Relaxed crystal structures

BaLuF5 (P4/mmm), relaxed in r2SCAN:
{"group": "P4/mmm", "cell": {"a": 3.807, "c": 6.636}, "sites": [["Ba", "1a", 0, 0, 0], ["Lu", "1d", 0.5, 0.5, 0.5], ["F", "1c", 0.5, 0.5, 0], ["F", "4i", 0, 0.5, 0.3162]]}

BaLuHgF7 (I4mm), relaxed in r2SCAN:
{"group": "I4mm", "cell": {"a": 3.862, "c": 18.82}, "sites": [["Ba", "2a", 0, 0, 0], ["Lu", "2a", 0, 0, 0.6741], ["Hg", "2a", 0, 0, 0.3338], ["F", "2a", 0, 0, 0.5168], ["F", "4b", 0, 0.5, 0.1177], ["F", "4b", 0, 0.5, 0.2463], ["F", "4b", 0, 0.5, 0.3986]]}

BaHg2F6 (I4/mmm), relaxed in r2SCAN:
{"group": "I4/mmm", "cell": {"a": 4.051, "c": 17.454}, "sites": [["Ba", "2a", 0, 0, 0], ["Hg", "4e", 0, 0, 0.3266], ["F", "4d", 0, 0.5, 0.25], ["F", "8g", 0, 0.5, 0.0949]]}

BaPb2F6 (P3), relaxed in r2SCAN:
{"group": "P3", "cell": {"a": 6.625, "c": 3.881}, "sites": [["Pb", "1a", 0, 0, 0], ["Ba", "1b", "1/3", "2/3", 0.4756], ["Pb", "1c", "2/3", "1/3", 0.5992], ["F", "3d", 0.2596, 0.0162, 0.5021], ["F", "3d", 0.5891, -0.0015, -0.0154]]}

BaPbHgF6 (P-6), relaxed in r2SCAN:
{"group": "P-6", "cell": {"a": 6.568, "c": 3.641}, "sites": [["Ba", "1a", 0, 0, 0], ["Pb", "1c", "1/3", "2/3", 0], ["Hg", "1f", "2/3", "1/3", 0.5], ["F", "3j", 0.435, 0.0896, 0], ["F", "3k", 0.0836, 0.7412, 0.5]]}

BaPbHgF6 (P-6), relaxed in PBE0:
{"group": "P-6", "cell": {"a": 6.601, "c": 3.644}, "sites": [["Ba", "1a", 0, 0, 0], ["Pb", "1c", "1/3", "2/3", 0], ["Hg", "1f", "2/3", "1/3", 0.5], ["F", "3j", 0.4351, 0.0906, 0], ["F", "3k", 0.0863, 0.7449, 0.5]]}

BaHg2F6 (P-6), relaxed in r2SCAN:
{"group": "P-6", "cell": {"a": 6.353, "c": 3.657}, "sites": [["Ba", "1a", 0, 0, 0], ["Hg", "1c", "1/3", "2/3", 0], ["Hg", "1f", "2/3", "1/3", 0.5], ["F", "3j", 0.4403, 0.0732, 0], ["F", "3k", 0.0877, 0.74, 0.5]]}

TlBaLuF6 (P-6), relaxed in r2SCAN:
{"group": "P-6", "cell": {"a": 6.633, "c": 3.627}, "sites": [["Ba", "1a", 0, 0, 0], ["Tl", "1c", "1/3", "2/3", 0], ["Lu", "1f", "2/3", "1/3", 0.5], ["F", "3j", 0.4503, 0.1069, 0], ["F", "3k", -0.0117, 0.6948, 0.5]]}

BaPbHgF6 (Imm2), relaxed in r2SCAN:
{"group": "Imm2", "cell": {"a": 4.226, "b": 5.859, "c": 12.376}, "sites": [["Ba", "2a", 0, 0, 0], ["Pb", "2a", 0, 0, 0.3247], ["Hg", "2a", 0, 0, 0.6665], ["F", "4d", 0, 0.2644, 0.1728], ["F", "4d", 0, 0.2334, 0.5095], ["F", "4d", 0, 0.2492, 0.8192]]}

BaPbHgF6 (P3m1), relaxed in r2SCAN:
{"group": "P3m1", "cell": {"a": 4.21, "c": 10.025}, "sites": [["Ba", "1a", 0, 0, 0], ["Pb", "1c", "2/3", "1/3", 0.3577], ["Hg", "1b", "1/3", "2/3", 0.6694], ["F", "1a", 0, 0, 0.2732], ["F", "1a", 0, 0, 0.735], ["F", "1c", "2/3", "1/3", 0.0924], ["F", "1c", "2/3", "1/3", 0.5973], ["F", "1b", "1/3", "2/3", 0.4414], ["F", "1b", "1/3", "2/3", 0.8984]]}
